Relaxed structures from a DFT study of one Ag atom on free-standing monolayer 1T-HfS2 with two S vacancies, one in each face and as close as they can be

They can include metastable forms and reference structures, such as a clean host or a free molecule. Learned potentials proposed many of the starting structures, and made any amorphous part.

A slab (HfS2), relaxed in r2SCAN+rVV10:
3
Lattice="3.6333 0 0 -1.8167 3.1466 0 0 0 17" pbc="T T F"
S 0 0 7.063
Hf 0 2.098 8.5
S 1.817 1.049 9.937

A slab (Hf16S30), relaxed in r2SCAN+rVV10:
46
Lattice="14.5334 0 0 -7.2667 12.5863 0 0 0 17" pbc="T T F"
S 4.624 2.69 6.951
S -0.949 5.757 7.022
S 2.735 5.778 7.021
S -2.773 8.916 7.021
S 0.896 8.929 7.019
S -0.912 12.098 7.021
S 0.842 2.557 7.055
S 8.191 2.638 7.108
S 11.792 2.589 7.066
S 6.362 5.805 7.107
S 9.949 5.764 7.052
S 8.12 8.949 7.064
S -4.65 12.069 7.053
S 4.544 9.008 7.157
S 2.788 12.05 7.157
Hf 2.873 1.68 8.244
Hf 0.894 4.739 8.435
Hf -0.932 7.873 8.432
Hf -2.733 11.022 8.433
Hf 6.393 1.588 8.529
Hf 13.531 1.708 8.505
Hf 4.554 4.774 8.528
Hf 11.762 4.779 8.502
Hf 2.67 7.835 8.472
Hf 10.002 7.828 8.5
Hf 8.227 10.895 8.502
Hf 0.835 11.012 8.473
Hf 9.959 1.581 8.572
Hf 8.163 4.734 8.574
Hf 6.331 7.865 8.57
Hf 4.357 10.927 8.759
S 4.444 0.561 9.848
S 2.69 3.599 9.848
S -0.891 3.658 9.941
S -2.717 6.843 9.95
S 0.866 6.801 9.896
S -4.563 10.018 9.938
S -0.963 9.968 9.896
S 8.14 0.509 9.984
S 11.881 0.538 9.956
S 6.334 3.678 9.976
S 10.002 3.692 9.982
S 4.493 6.827 9.982
S 8.18 6.848 9.981
S 2.606 9.916 10.049
S 6.389 10.051 9.954

A slab (AgHf16S30, net moment 1 μB), relaxed in r2SCAN+rVV10:
47
Lattice="14.5334 0 0 -7.2667 12.5863 0 0 0 17" pbc="T T F"
S 4.56 2.635 6.898
S 11.758 2.608 6.927
S -0.949 5.748 6.903
S 2.723 5.744 6.883
S 9.926 5.733 6.89
S -2.766 8.894 6.903
S 0.887 8.906 6.905
S 8.136 8.882 6.927
S -0.933 12.076 6.884
S 0.835 2.559 6.956
S 8.156 2.6 6.985
S 6.327 5.767 6.985
S 4.516 8.974 7.037
S -4.636 12.033 6.956
S 2.761 12.014 7.037
Hf 2.786 1.611 8.25
Hf 0.897 4.753 8.331
Hf -0.949 7.845 8.311
Hf -2.704 10.99 8.331
Hf 6.348 1.555 8.427
Hf 9.932 1.563 8.42
Hf -1.025 1.877 8.438
Hf 4.519 4.723 8.427
Hf 11.727 4.784 8.355
Hf 2.643 7.779 8.357
Hf 6.317 7.823 8.42
Hf 10.004 7.768 8.355
Hf -6.156 10.763 8.438
Hf 0.79 10.989 8.357
Hf 8.142 4.703 8.452
Hf 4.24 10.841 8.646
S 11.932 0.484 9.748
S 6.382 10.095 9.749
S 4.46 0.508 9.788
S 2.668 3.613 9.788
S 9.975 3.663 9.846
S -2.733 6.815 9.838
S 0.846 6.791 9.795
S 8.158 6.811 9.846
S -0.965 9.927 9.795
S 8.143 0.492 9.865
S -0.923 3.745 9.89
S 6.319 3.651 9.871
S 4.495 6.81 9.865
S -4.487 9.918 9.89
S 2.552 9.867 9.974
Ag 0.834 0.484 10.117

A slab (Hf16S30), relaxed in r2SCAN+rVV10:
46
Lattice="14.5334 0 0 -7.2667 12.5863 0 0 0 17" pbc="T T F"
S 4.677 2.703 6.93
S 11.776 2.621 7.019
S -0.919 5.757 7.026
S 2.747 5.76 6.999
S 9.971 5.759 7.021
S -2.742 8.915 7.027
S 0.905 8.916 7.022
S 8.156 8.892 7.02
S -0.907 12.089 6.999
S 0.869 2.504 7.111
S 8.211 2.635 7.09
S 6.386 5.797 7.091
S 4.536 8.981 7.142
S 2.778 12.027 7.142
S -4.666 12.09 7.111
Hf 2.973 1.719 8.252
Hf 0.921 4.743 8.45
Hf -0.923 7.86 8.434
Hf -2.701 11.016 8.45
Hf 6.442 1.58 8.533
Hf 9.967 1.574 8.544
Hf -1.055 1.834 8.497
Hf -2.77 4.798 8.498
Hf 4.588 4.793 8.533
Hf -4.498 7.792 8.497
Hf 2.674 7.797 8.463
Hf 6.344 7.848 8.544
Hf -6.209 10.76 8.498
Hf 0.82 11.007 8.463
Hf 8.188 4.73 8.564
Hf 4.287 10.868 8.74
S 11.933 0.499 9.879
S 4.485 0.564 9.853
S 2.729 3.606 9.853
S 0.877 6.792 9.906
S -0.948 9.954 9.906
S 6.396 10.088 9.879
S 8.173 0.502 9.991
S -0.89 3.697 9.98
S 6.358 3.673 9.977
S 10.008 3.673 9.969
S -2.706 6.831 9.971
S 4.519 6.83 9.991
S 8.183 6.834 9.969
S -4.512 9.971 9.98
S 2.588 9.888 10.07
